Relaxed structures from a DFT study of one CO2 molecule in amorphous SiBCN with 8% H (modelled as Si28B24N54C8H10)

They can include metastable forms, forms that only their symmetry keeps from distorting, and reference structures, such as a clean host or a free molecule. Many lattices were held, and may come from another functional. Learned potentials proposed many of the starting structures, and made any amorphous part.

A cell of the film with one added CO2 (24 B, 9 C, 10 H, 54 N, 2 O and 28 Si atoms), relaxed in r2SCAN+rVV10:
127
Lattice="11.104 -0.0794 -0.009 -0.0814 11.1302 0.3757 -0.0096 0.3697 10.8631" pbc="T T T"
N 10.885 7.184 0.25
Si 5.947 3.836 0.316
N 5.577 5.485 0.287
C 2.471 7.536 0.47
N 9.068 8.945 0.548
N 3.839 10.151 0.503
B 8.107 7.816 0.719
N 10.793 3.324 0.757
N 2.279 4.776 0.788
H 5.398 5.832 1.236
N 10.942 10.298 1.155
B 2.197 6.14 1.258
Si 5.724 8.32 1.27
B 9.468 10.136 1.298
C 2.139 1.716 1.375
Si 3.92 2.244 1.392
Si 1.324 3.405 1.437
B 4.814 10.798 1.426
Si 2.924 9.002 1.592
N 8.956 0.016 1.784
Si 10.681 6.446 1.801
N 7.146 7.481 1.801
N 4.62 0.786 1.871
N 6.126 3.35 1.922
B 9.96 3.625 1.929
C 6 9.989 1.923
N 9.554 5 2.169
N 1.256 6.346 2.381
B 0.47 9.939 2.365
C 4.295 8.192 2.491
N 1.915 10.015 2.612
B 5.061 4.193 2.72
Si 2.078 0.535 2.835
N 3.898 3.354 2.765
N 9.906 7.482 2.822
Si 7.36 10.715 2.879
B 6.973 2.799 2.964
N 9.912 2.62 3.106
B 5.028 9.417 3.107
B 8.463 5.059 3.213
N 5.237 5.456 3.174
Si 10.031 0.094 3.276
B 0.182 2.312 3.333
N 1.156 3.383 3.25
B 9.576 8.766 3.36
N 0.469 0.956 3.477
N 10.652 9.664 3.49
Si 4.914 0.669 3.602
C 6.766 1.218 3.585
N 7.815 3.809 3.6
Si 7.316 7.449 3.592
Si 4.444 6.805 3.716
B 1.489 6.553 3.79
C 8.136 9.064 3.871
Si 2.762 2.942 3.96
B 9.83 6.594 3.971
N 3.191 1.204 4.074
N 8.425 6.171 4.169
N 4.881 10.088 4.399
N 2.83 6.547 4.512
N 8.928 0.099 4.622
Si 9.117 3.117 4.577
C 0.148 6.367 4.633
N 5.855 7.542 4.55
B 7.83 1.11 4.741
H 5.974 4.06 4.994
B 8.108 9.946 5.115
Si 0.635 4.577 5.167
N 2.323 3.888 5.336
Si 5.641 8.94 5.527
N 8.145 2.176 5.659
N 10.25 3.807 5.676
N 5.956 3.57 5.896
Si 2.875 5.431 5.856
H 0.775 9.19 6.136
N 7.086 9.719 6.089
B 7.335 3.191 6.309
Si 0.143 6.929 6.444
N 4.346 5.374 6.676
N 1.219 5.537 6.767
B 5.086 4.079 6.883
H 8.919 6.698 6.867
N 4.789 8.288 6.855
N 0.719 8.527 6.91
H 7.071 10.206 6.978
Si 9.662 4.496 7.223
N 9.785 6.239 7.153
N 7.994 4.015 7.357
H 4.129 8.888 7.354
Si 4.887 6.736 7.622
H 4.538 1.036 7.823
B 1.056 4.839 8.098
N 5.366 3.532 8.223
N 10.894 4.115 8.457
Si 6.799 4.503 8.544
N 6.321 6.216 8.467
Si 1.169 8.948 8.559
N 4.275 1.252 8.787
N 2.276 5.084 8.822
N 3.722 7.057 8.845
B 2.442 6.509 8.861
O 6.915 10.553 8.881
N 2.81 9.644 9.001
N 1.246 7.32 9.142
B 4.676 2.609 9.165
H 8.508 7.545 9.592
N 11.018 9.611 9.597
N 10.374 1.499 9.733
C 7.024 11.364 9.713
N 1.779 0.658 9.916
Si 11.022 3.113 9.922
Si 3.17 11.105 9.878
H 9.391 1.453 10.011
Si 3.714 8.364 9.962
N 1.615 3.057 10.082
N 7.3 4.034 10.112
Si 6.315 6.93 10.076
O 7.229 1.051 10.164
Si 2.819 4.282 10.207
N 7.955 7.335 10.422
N 5.393 8.393 10.427
Si 0.129 11.245 10.397
H 8.089 4.564 10.495
C 4.387 3.308 10.577
B 1.119 7.589 10.559
B 10.292 8.807 10.672
B 1.885 1.819 10.769

A cell of the film with one added CO2 (24 B, 9 C, 10 H, 54 N, 2 O and 28 Si atoms), relaxed in r2SCAN+rVV10:
127
Lattice="11.104 -0.0794 -0.009 -0.0814 11.1302 0.3757 -0.0096 0.3697 10.8631" pbc="T T T"
Si 5.988 3.849 0.337
N 5.668 5.504 0.322
N 10.943 7.19 0.264
C 2.528 7.529 0.49
N 3.879 10.129 0.546
N 9.132 8.951 0.562
B 8.168 7.829 0.73
N 10.817 3.309 0.757
N 2.298 4.783 0.793
N 10.991 10.332 1.153
H 5.551 5.847 1.283
B 2.24 6.143 1.275
Si 5.781 8.338 1.266
B 9.516 10.158 1.292
C 2.186 1.73 1.369
Si 3.962 2.266 1.401
Si 1.351 3.407 1.43
B 4.861 10.806 1.433
Si 2.973 8.991 1.617
N 8.993 0.033 1.779
Si 10.731 6.456 1.815
N 7.201 7.502 1.812
N 4.667 0.805 1.868
N 6.165 3.356 1.939
B 9.996 3.625 1.935
C 6.055 10.008 1.914
N 9.604 5.004 2.181
N 1.304 6.355 2.4
B 0.509 9.952 2.361
C 4.36 8.19 2.501
N 1.955 10.015 2.62
B 5.108 4.205 2.737
Si 2.112 0.544 2.809
N 3.936 3.378 2.77
N 9.954 7.492 2.836
Si 7.408 10.723 2.883
B 7.018 2.809 2.977
N 9.949 2.62 3.115
B 5.085 9.424 3.1
N 1.191 3.397 3.242
B 8.512 5.067 3.225
N 5.3 5.461 3.202
Si 10.069 0.115 3.271
B 0.223 2.322 3.335
B 9.617 8.779 3.368
N 0.514 0.967 3.466
N 10.687 9.682 3.481
Si 4.972 0.676 3.594
C 6.812 1.229 3.591
N 7.86 3.82 3.611
Si 7.364 7.46 3.606
Si 4.503 6.813 3.735
B 1.538 6.562 3.807
Si 2.79 2.968 3.947
C 8.179 9.077 3.893
N 3.224 1.222 4.045
B 9.878 6.606 3.984
N 8.474 6.181 4.18
N 4.937 10.09 4.385
N 2.882 6.551 4.526
N 8.973 0.114 4.625
Si 9.159 3.124 4.587
C 0.195 6.38 4.647
N 5.909 7.55 4.576
B 7.873 1.122 4.747
H 6.016 4.076 5.017
B 8.153 9.965 5.135
Si 0.672 4.593 5.187
N 2.359 3.891 5.34
Si 5.685 8.953 5.542
N 8.187 2.184 5.668
N 10.289 3.819 5.685
N 6 3.576 5.915
Si 2.921 5.433 5.868
N 7.129 9.746 6.117
H 0.767 9.215 6.17
C 3.01 0.254 6.277
B 7.377 3.193 6.323
O 1.846 0.27 6.399
Si 0.187 6.939 6.459
N 4.387 5.367 6.696
O 4.099 11.292 6.719
N 1.258 5.541 6.775
B 5.127 4.07 6.907
H 8.96 6.709 6.871
N 4.844 8.281 6.872
N 0.769 8.529 6.926
H 7.089 10.28 6.981
Si 9.7 4.507 7.232
N 9.824 6.249 7.162
N 8.04 4.011 7.375
H 4.23 8.893 7.412
Si 4.938 6.726 7.64
H 4.808 0.968 8.024
B 1.093 4.848 8.108
N 5.409 3.52 8.243
N 10.928 4.129 8.465
N 6.371 6.201 8.49
Si 6.842 4.484 8.562
Si 1.226 8.959 8.572
N 2.314 5.091 8.826
N 4.388 1.24 8.91
B 2.491 6.515 8.871
N 3.778 7.05 8.866
N 2.872 9.641 9.038
B 4.731 2.619 9.221
N 1.301 7.33 9.154
H 8.582 7.548 9.609
N -0.029 9.694 9.616
H 9.418 1.413 9.685
N 10.435 1.494 9.665
N 1.84 0.666 9.924
Si 11.054 3.11 9.915
Si 3.237 11.099 9.93
Si 3.772 8.359 9.982
N 1.647 3.065 10.083
N 7.328 3.974 10.128
Si 6.383 6.938 10.087
Si 2.848 4.297 10.217
N 8.02 7.344 10.434
N 5.458 8.407 10.421
Si 0.185 11.253 10.386
H 8.148 4.454 10.512
C 4.415 3.354 10.6
B 1.176 7.591 10.573
B 10.351 8.814 10.685
B 1.936 1.831 10.766

A cell of the film with one added CO2 (24 B, 9 C, 10 H, 54 N, 2 O and 28 Si atoms), relaxed in r2SCAN+rVV10:
127
Lattice="11.104 -0.0794 -0.009 -0.0814 11.1302 0.3757 -0.0096 0.3697 10.8631" pbc="T T T"
N 5.533 5.487 0.229
Si 5.893 3.835 0.257
C 2.427 7.532 0.411
N 3.792 10.148 0.445
N 9.022 8.932 0.492
N 10.747 3.327 0.699
N 2.23 4.773 0.732
B 8.061 7.806 0.66
N 10.892 10.284 1.104
H 5.371 5.83 1.183
B 2.151 6.138 1.201
Si 5.678 8.323 1.208
B 9.418 10.12 1.245
C 2.088 1.713 1.317
Si 3.872 2.239 1.336
Si 1.277 3.404 1.384
B 4.767 10.792 1.37
Si 2.876 8.999 1.534
N 8.908 0.006 1.728
Si 10.635 6.442 1.742
N 7.097 7.477 1.74
N 4.569 0.78 1.815
N 6.068 3.34 1.86
B 9.912 3.626 1.869
C 5.947 9.982 1.88
N 9.505 5 2.106
N 1.209 6.344 2.324
B 0.422 9.929 2.314
C 4.246 8.187 2.43
N 1.867 10.011 2.556
N 3.845 3.348 2.709
B 5.007 4.187 2.66
Si 2.027 0.53 2.778
N 9.858 7.477 2.765
Si 7.311 10.708 2.825
B 6.92 2.794 2.902
N 9.862 2.621 3.041
B 8.412 5.057 3.148
N 5.187 5.45 3.11
B 4.98 9.408 3.055
Si 9.98 0.082 3.224
N 1.106 3.379 3.197
B 0.129 2.308 3.273
B 9.528 8.759 3.307
N 0.416 0.952 3.418
N 10.605 9.655 3.441
Si 4.864 0.66 3.546
C 6.715 1.213 3.528
N 7.763 3.808 3.53
Si 7.267 7.443 3.532
B 1.441 6.549 3.733
Si 4.395 6.799 3.653
C 8.087 9.056 3.815
Si 2.713 2.934 3.905
B 9.782 6.588 3.912
N 3.139 1.197 4.018
N 8.377 6.166 4.109
N 4.831 10.079 4.349
Si 9.067 3.121 4.51
N 2.782 6.541 4.454
N 5.805 7.534 4.489
C 0.1 6.363 4.575
B 7.783 1.108 4.682
H 5.928 4.047 4.935
N 8.792 11.22 4.944
Si 0.588 4.571 5.104
B 8.058 9.932 5.063
N 2.275 3.881 5.28
Si 5.593 8.928 5.47
N 8.104 2.181 5.588
N 10.202 3.806 5.613
N 5.91 3.561 5.84
Si 2.826 5.425 5.798
N 7.045 9.686 6.043
H 0.721 9.185 6.078
B 7.29 3.181 6.249
Si 0.095 6.923 6.387
N 4.298 5.366 6.618
N 1.171 5.532 6.709
B 5.038 4.071 6.823
H 8.871 6.69 6.814
N 4.737 8.277 6.797
N 0.669 8.522 6.853
H 7.011 10.21 6.911
N 9.737 6.23 7.097
Si 9.615 4.487 7.163
N 7.947 4.002 7.302
H 4.066 8.874 7.285
Si 4.837 6.727 7.566
H 4.472 1.045 7.763
O 7.098 0.441 7.935
B 1.01 4.832 8.039
N 5.314 3.528 8.167
N 10.848 4.102 8.396
N 6.274 6.209 8.408
Si 6.749 4.498 8.484
Si 1.12 8.944 8.501
N 4.207 1.259 8.727
N 2.227 5.08 8.764
B 2.395 6.505 8.804
N 3.677 7.051 8.791
N 2.762 9.641 8.942
C 7.076 0.705 9.073
B 4.612 2.614 9.107
N 1.199 7.316 9.083
H 8.476 7.519 9.54
N 10.97 9.606 9.542
N 10.31 1.496 9.721
Si 3.117 11.103 9.821
N 1.724 0.652 9.86
Si 10.974 3.111 9.868
Si 3.671 8.365 9.902
N 1.567 3.052 10.021
Si 6.273 6.929 10.015
N 7.245 4.016 10.051
O 7.077 0.982 10.206
H 9.383 1.452 10.152
Si 2.767 4.279 10.152
Si 0.077 11.237 10.349
H 8.041 4.536 10.434
N 7.914 7.319 10.366
N 5.359 8.405 10.354
C 4.334 3.308 10.52
B 1.075 7.584 10.5
B 10.246 8.799 10.616
B 1.832 1.816 10.712
N 10.832 7.546 11.054

A cell of the film with one added CO2 (24 B, 9 C, 10 H, 54 N, 2 O and 28 Si atoms), relaxed in r2SCAN+rVV10:
127
Lattice="10.8707 -0.2289 -0.0519 -0.2231 10.5665 0.1916 -0.0563 0.1841 11.2328" pbc="T T T"
H 7.131 0.148 0.09
H 8.939 4.266 0.068
O 1.054 7.882 0.243
N 10.806 0.017 0.335
Si 4.984 7.106 0.446
N 2.23 1.051 0.619
N 3.272 4.336 0.618
H 2.527 3.659 0.714
Si 8.481 2.135 0.8
N 9.205 3.677 0.859
B 0.845 1.223 0.968
N 6.679 7.364 0.98
N 8.704 8.898 1.057
B 9.358 10.227 1.177
Si 5.676 3.001 1.529
N 3.856 6.826 1.644
N 8.997 0.744 1.71
N 6.965 1.954 1.671
N 4.17 10.147 1.699
Si 3.263 0.842 1.967
N 0.587 2.125 2.039
Si 3.912 5.126 2.041
B 9.306 4.277 2.18
Si 7.084 5.964 2.212
Si 7.571 8.449 2.326
N 4.322 2.194 2.501
C 5.775 4.624 2.461
N 8.683 5.487 2.55
Si 7.624 0.828 2.758
N 6.748 9.805 2.892
B 0.475 3.168 3.029
B 0.632 1.102 3.126
Si 5.046 9.672 3.123
N 10.043 3.547 3.193
Si 3.209 7.176 3.183
H 0.905 7.551 3.276
C 2.053 0.503 3.417
N 2.801 5.408 3.36
N 1.779 8.028 3.507
C 7.355 7.199 3.621
N 4.537 8.186 3.793
N 10.48 0.901 4.08
B 8.51 6.101 4.1
N 5.202 0.232 4.194
Si 4.746 1.843 4.195
N 7.903 1.777 4.195
B 2.315 1.867 4.317
Si 9.502 2.373 4.3
C 1.481 3.163 4.29
B 2.484 4.401 4.437
Si 6.22 4.511 4.424
Si 1.584 9.415 4.483
Si 5.833 7.411 4.625
N 9.748 6.625 4.85
N 5.215 5.844 4.88
N 7.819 4.992 4.976
H 10.398 5.844 4.976
N -0.04 9.489 5.134
B 0.106 0.331 5.262
N 3.392 1.781 5.29
C 5.761 2.9 5.283
H 5.056 10.333 5.294
B 7.096 2.023 5.409
N 3.266 4.509 5.619
B 0.657 2.566 5.68
B 4.033 5.761 5.664
N 10.168 2.834 5.84
Si 10.169 7.913 5.916
N 2.534 9.392 5.925
N 6.085 8.071 6.25
Si 2.839 0.472 6.286
C 0.978 1.125 6.394
B 7.94 5.143 6.447
Si 4.3 3.466 6.502
N 7.752 1.452 6.581
B 7.481 7.703 6.598
N 8.646 8.565 6.7
C 3.69 6.774 6.758
N 0.669 7.583 6.969
Si 2.382 8.02 7.017
Si 9.096 2.541 7.112
B 5.03 7.514 7.071
N 7.638 6.383 7.204
N 8.122 3.962 7.312
N 5.221 4.688 7.446
H 0.491 6.704 7.463
N 3.939 0.228 7.601
B 7.206 1.145 7.878
N 3.543 2.785 7.943
Si 0.344 0.755 8.147
B 4.281 5.74 8.081
Si 6.61 3.982 8.159
Si 8.581 9.262 8.31
N 9.93 1.733 8.485
N 5.184 7.153 8.544
N 8 0.158 8.616
Si 4.557 1.529 8.55
C 6.274 2.165 8.635
N 2.931 8.607 8.631
H -0.032 9.043 8.746
N 10.194 9.604 8.685
B 2.743 10.069 8.689
Si 6.971 6.666 8.8
B 2.936 3.693 8.918
N 1.822 0.312 9.053
N 3.385 5.06 9.205
B 8.77 1.244 9.294
B 4.154 8.113 9.258
N 6.951 5.101 9.514
N 7.778 8.085 9.467
N 2.037 2.982 9.786
N 4.177 0.897 10.144
B 6.715 2.438 10.119
Si 2.496 1.365 10.216
O 0.096 6.331 10.192
N 8.076 1.988 10.378
H 1.49 3.526 10.444
B 5.989 4.782 10.538
B 3.725 5.108 10.619
N 4.441 8.541 10.611
C 0.55 7.198 10.835
N 5.909 3.403 10.993
N 5.017 5.777 10.951
Si 7.424 8.72 11.06
N 6.358 10.081 11.171
H 0.104 10.292 11.228
Si 4.659 10.167 11.26

A cell of the film with one added CO2 (24 B, 9 C, 10 H, 54 N, 2 O and 28 Si atoms), relaxed in r2SCAN+rVV10:
127
Lattice="10.8707 -0.2289 -0.0519 -0.2231 10.5665 0.1916 -0.0563 0.1841 11.2328" pbc="T T T"
H 7.116 0.107 0.048
O 1.002 7.865 0.166
N 10.79 -0.024 0.297
Si 4.968 7.064 0.408
N 2.215 1.01 0.582
N 3.258 4.293 0.579
H 2.511 3.617 0.675
Si 8.466 2.092 0.763
N 9.19 3.634 0.822
B 0.829 1.181 0.93
N 6.664 7.322 0.942
N 8.689 8.856 1.019
B 9.343 10.185 1.14
Si 5.661 2.959 1.491
N 6.95 1.912 1.634
N 3.839 6.784 1.605
N 8.982 0.702 1.673
N 4.155 10.105 1.661
Si 3.248 0.8 1.929
N 0.572 2.083 2.001
Si 3.897 5.084 2.002
B 9.291 4.234 2.142
Si 7.069 5.922 2.174
Si 7.556 8.408 2.289
C 5.761 4.582 2.423
N 4.307 2.152 2.463
N 8.668 5.445 2.513
Si 7.61 0.786 2.72
N 6.733 9.764 2.855
B 0.46 3.125 2.992
B 0.617 1.059 3.088
Si 3.194 7.134 3.145
Si 5.031 9.63 3.085
N 10.028 3.505 3.156
H 0.891 7.509 3.238
N 2.787 5.365 3.322
C 2.038 0.46 3.379
N 1.764 7.986 3.469
C 7.341 7.157 3.583
N 4.523 8.144 3.755
N 10.465 0.859 4.043
B 8.495 6.059 4.062
N 5.186 0.19 4.157
N 7.889 1.735 4.157
Si 4.732 1.8 4.157
B 2.301 1.824 4.279
Si 9.488 2.33 4.262
C 1.467 3.12 4.252
B 2.47 4.358 4.399
Si 6.205 4.469 4.385
Si 1.569 9.373 4.445
Si 5.818 7.369 4.586
N 5.201 5.802 4.842
N 9.733 6.583 4.812
N 7.804 4.95 4.938
H 10.383 5.801 4.937
N -0.054 9.447 5.097
B 0.092 0.289 5.225
C 5.747 2.858 5.245
N 3.378 1.739 5.252
H 5.04 10.29 5.257
B 7.082 1.981 5.371
B 0.643 2.524 5.643
N 3.252 4.467 5.581
B 4.018 5.719 5.627
N 10.154 2.792 5.802
Si 10.155 7.87 5.878
N 2.52 9.35 5.887
Si 2.825 0.43 6.249
N 6.071 8.029 6.211
C 0.963 1.083 6.356
B 7.925 5.101 6.409
N 7.737 1.41 6.543
Si 4.286 3.424 6.464
B 7.467 7.661 6.56
C 3.676 6.732 6.72
N 8.632 8.523 6.662
N 0.656 7.538 6.929
B 5.016 7.472 7.033
Si 2.368 7.977 6.979
Si 9.081 2.499 7.074
N 7.624 6.341 7.167
N 8.108 3.921 7.274
N 5.207 4.646 7.408
H 0.481 6.654 7.415
N 3.925 0.186 7.564
B 7.192 1.103 7.839
N 3.53 2.743 7.904
B 4.267 5.698 8.042
Si 0.33 0.714 8.11
Si 6.596 3.94 8.121
Si 8.567 9.22 8.272
N 9.915 1.692 8.447
Si 4.543 1.487 8.512
N 5.17 7.112 8.506
N 7.985 0.115 8.578
C 6.26 2.122 8.597
N 2.916 8.564 8.593
N 10.18 9.564 8.647
H -0.045 9.004 8.721
B 2.729 10.027 8.652
Si 6.956 6.624 8.763
B 2.923 3.65 8.879
N 1.808 0.27 9.015
N 3.372 5.018 9.166
B 4.14 8.071 9.22
B 8.755 1.202 9.256
N 7.765 8.042 9.43
N 6.936 5.059 9.476
N 2.023 2.94 9.747
N 4.162 0.856 10.106
B 6.701 2.396 10.081
Si 2.481 1.324 10.179
O 0.154 6.227 10.165
N 8.061 1.946 10.341
H 1.474 3.486 10.403
B 5.974 4.739 10.501
B 3.711 5.065 10.581
N 4.426 8.499 10.573
C 0.555 7.136 10.783
N 5.003 5.735 10.913
N 5.895 3.361 10.956
Si 7.41 8.678 11.023
N 6.343 10.039 11.132
Si 4.644 10.125 11.222
H 0.089 10.249 11.192
H 8.869 4.407 11.263

A cell of the film with one added CO2 (24 B, 9 C, 10 H, 54 N, 2 O and 28 Si atoms), relaxed in r2SCAN+rVV10:
127
Lattice="10.9012 0.1096 -0.1954 0.1128 10.5023 0.195 -0.1975 0.1943 11.1791" pbc="T T T"
N 1.044 0.574 0.001
B 2.419 1.233 0.046
Si 7.82 2.056 0.117
N 7.608 3.758 0.11
N 5.034 3.923 0.117
B 7.394 7.069 0.088
H 8.485 4.264 0.231
N 0.294 7.445 0.246
Si 3.368 3.788 0.491
N 10.82 3.091 0.694
B 9.879 7.251 0.651
B 1.65 7.605 0.8
Si 9.977 1.523 0.931
Si 3.509 9.644 0.903
N 2.728 2.302 0.996
Si 6.362 4.507 1.109
N 7.067 6.06 1.063
B 6.133 8.652 1.184
N 5.197 9.744 1.172
B 1.108 10.513 1.572
N 3.171 4.896 1.711
N 10.626 0.192 1.813
N 8.49 1.846 1.754
B 1.898 5.514 1.915
N 9.572 6.842 2.034
N 1.98 6.982 2.039
B 0.36 3.441 2.182
N 0.708 4.861 2.284
C 2.51 10.381 2.322
Si 7.87 6.796 2.387
N 6.927 8.268 2.35
Si 2.371 1.878 2.59
C 5.706 4.31 2.968
Si 10.725 6.042 3.148
H 6.919 8.951 3.104
B 8.402 1.961 3.168
Si 3.884 4.479 3.165
Si 10.672 0.814 3.417
C 0.616 2.358 3.361
N 3.453 2.759 3.577
Si 2.343 7.09 3.699
N 7.72 5.846 3.773
N 9.022 0.907 4.033
N 7.775 3.021 4.007
B 6.356 5.336 4.003
Si 2.858 9.981 4.064
Si 6.05 2.728 4.211
N 3.109 5.622 4.249
N 0.7 7.169 4.212
N 3.288 8.37 4.279
Si 8.525 4.464 4.465
C 10.303 4.716 4.518
N 1.202 10.392 4.644
N 6.414 0.948 4.738
N 3.842 0.356 4.937
B 7.956 0.494 4.989
B 3.411 2.995 5.022
H 4.009 8.135 4.956
Si 0.561 3.113 5.118
H 9.402 7.034 5.061
B 5.269 0.229 5.385
N 5.949 5.542 5.361
N 4.814 3.324 5.457
B 0.7 9.633 5.603
N 2.193 3.539 5.672
B 0.534 7.273 5.69
H 3.288 0.248 5.805
Si 2.596 5.235 5.905
N 9.999 6.864 5.886
B 4.963 4.683 5.971
B 9.914 5.34 5.991
N 8.284 4.905 6.231
N 1.633 6.575 6.386
N 0.045 2.023 6.547
Si 7.07 6.199 6.545
N 7.664 7.816 6.467
C 8.547 10.273 6.528
C 0.245 8.806 6.593
Si 9.395 8.31 6.838
N 5.545 9.935 6.82
N 4.019 5.282 6.891
Si 9.611 1.086 7.011
B 8.891 3.857 7.161
Si 7.14 9.318 7.245
H 7.534 2.238 7.34
C 10.32 4.441 7.251
N 8.521 2.479 7.365
H 2.481 0.752 7.807
B 0.079 2.944 7.756
B 1.583 6.616 7.789
N 2.703 10.24 7.927
N 6.242 5.995 8.061
Si 1.093 9.457 8.125
Si 4.363 9.658 8.117
C 4.71 2.743 8.238
Si 4.553 6.321 8.176
O 3.572 2.479 8.283
O 5.847 3.004 8.254
N 1.598 5.274 8.345
N 4.162 8.004 8.423
B 0.158 5.013 8.533
N 10.737 10.727 8.487
N 9.55 7.872 8.574
H 6.805 6.357 8.829
C 1.391 7.747 8.857
N 7.309 8.844 8.942
N 0.167 2.659 9.23
B 2.426 5.132 9.481
B 8.477 8.152 9.456
N 5.284 10.12 9.513
N 3.609 5.979 9.603
Si 10.583 1.226 9.682
N 10.548 5.466 9.672
Si 3.012 7.647 9.732
Si -0.077 7.118 9.778
B 6.237 9.066 9.838
H 5.039 4.381 10.334
Si 0.293 3.884 10.546
N 1.997 4.288 10.516
N 9.061 1.454 10.573
Si 4.954 0.491 10.748
N 3.265 0.683 10.693
N 8.546 7.597 10.855
N 6.069 1.713 10.975
N 6.175 8.253 11.037
H 5.506 2.598 11.098
N 2.633 8.44 11.267

A cell of the film with one added CO2 (24 B, 9 C, 10 H, 54 N, 2 O and 28 Si atoms), relaxed in r2SCAN+rVV10:
127
Lattice="10.9012 0.1096 -0.1954 0.1128 10.5023 0.195 -0.1975 0.1943 11.1791" pbc="T T T"
H 5.724 2.312 -0.053
N 1.074 0.595 0.012
N 7.585 3.703 0.017
B 7.396 6.993 0.032
B 2.448 1.249 0.061
Si 7.849 2.024 0.132
N 5.025 3.861 0.089
H 8.446 4.237 0.127
N 0.279 7.44 0.245
Si 3.372 3.786 0.482
B 9.856 7.192 0.614
N 10.87 3.145 0.699
B 1.638 7.622 0.788
Si 3.489 9.646 0.896
Si 10.021 1.614 0.96
N 2.742 2.313 1.018
N 7.103 5.952 0.971
Si 6.352 4.439 1.057
N 5.173 9.652 1.148
B 6.001 8.479 1.158
B 1.024 0.057 1.401
O 8.435 9.698 1.432
N 3.183 4.906 1.695
N 8.542 1.961 1.788
N 10.68 0.299 1.858
B 1.922 5.55 1.908
N 9.517 6.782 1.988
N 2.017 7.016 2.023
B 0.402 3.494 2.19
N 0.729 4.912 2.29
C 2.531 10.394 2.335
Si 7.797 6.662 2.35
N 6.594 7.947 2.384
C 8.714 9.348 2.508
Si 2.399 1.901 2.613
C 5.705 4.301 2.955
Si 10.702 6.056 3.143
B 8.436 2.048 3.206
Si 3.888 4.495 3.158
H 6.425 8.525 3.205
C 0.663 2.425 3.378
Si 10.72 0.91 3.465
N 3.476 2.778 3.606
O 8.957 8.964 3.589
Si 2.339 7.108 3.69
N 7.723 5.812 3.784
B 6.354 5.319 4.01
N 9.079 1.036 4.089
N 7.753 3.051 4.056
Si 2.876 9.999 4.075
Si 6.039 2.738 4.222
N 3.108 5.638 4.239
N 0.689 7.189 4.186
N 3.275 8.382 4.303
Si 8.53 4.469 4.505
C 10.307 4.734 4.526
N 6.436 0.961 4.737
N 1.234 10.45 4.67
N 3.87 0.367 4.935
B 7.979 0.558 5.008
H 9.394 7.061 5.048
H 3.961 8.137 5.012
B 3.431 3.014 5.055
Si 0.58 3.155 5.14
B 5.294 0.241 5.388
N 5.955 5.536 5.37
N 4.832 3.322 5.494
B 0.713 9.67 5.603
N 2.211 3.561 5.705
B 0.528 7.296 5.667
H 3.315 0.279 5.804
Si 2.609 5.264 5.902
N 9.997 6.894 5.868
B 4.975 4.679 6.004
B 9.919 5.371 5.998
N 8.298 4.936 6.255
N 1.623 6.594 6.369
N 7.661 7.833 6.47
C 8.552 10.308 6.535
N 0.045 2.05 6.562
Si 7.071 6.214 6.552
C 0.249 8.838 6.585
Si 9.402 8.335 6.823
N 5.56 9.951 6.822
N 4.02 5.311 6.891
Si 9.61 1.115 7.032
B 8.897 3.89 7.187
Si 7.15 9.335 7.246
H 7.519 2.278 7.347
C 10.33 4.467 7.257
N 8.508 2.517 7.405
H 2.502 0.79 7.818
B 0.085 2.967 7.766
B 1.586 6.644 7.774
N 2.72 10.276 7.936
N 6.247 5.952 8.067
Si 1.098 9.487 8.121
Si 4.375 9.665 8.11
Si 4.56 6.32 8.188
N 1.617 5.306 8.34
N 4.156 8.008 8.392
B 0.181 5.038 8.529
N 10.744 10.749 8.5
N 9.562 7.883 8.553
C 1.393 7.772 8.841
H 6.827 6.201 8.866
N 7.317 8.841 8.939
N 0.171 2.676 9.235
B 8.479 8.132 9.431
B 2.448 5.149 9.474
N 5.285 10.077 9.522
N 3.618 6.004 9.62
Si 10.606 1.24 9.704
N 10.573 5.485 9.669
Si 3.01 7.666 9.716
Si -0.07 7.138 9.763
B 6.235 9.019 9.831
H 5.054 4.194 10.285
Si 0.317 3.907 10.537
N 2.023 4.271 10.485
N 9.108 1.48 10.613
N 3.298 0.705 10.705
Si 4.977 0.439 10.757
N 8.541 7.536 10.805
N 6.108 1.637 11.021
N 6.16 8.166 11.005
N 2.6 8.469 11.238
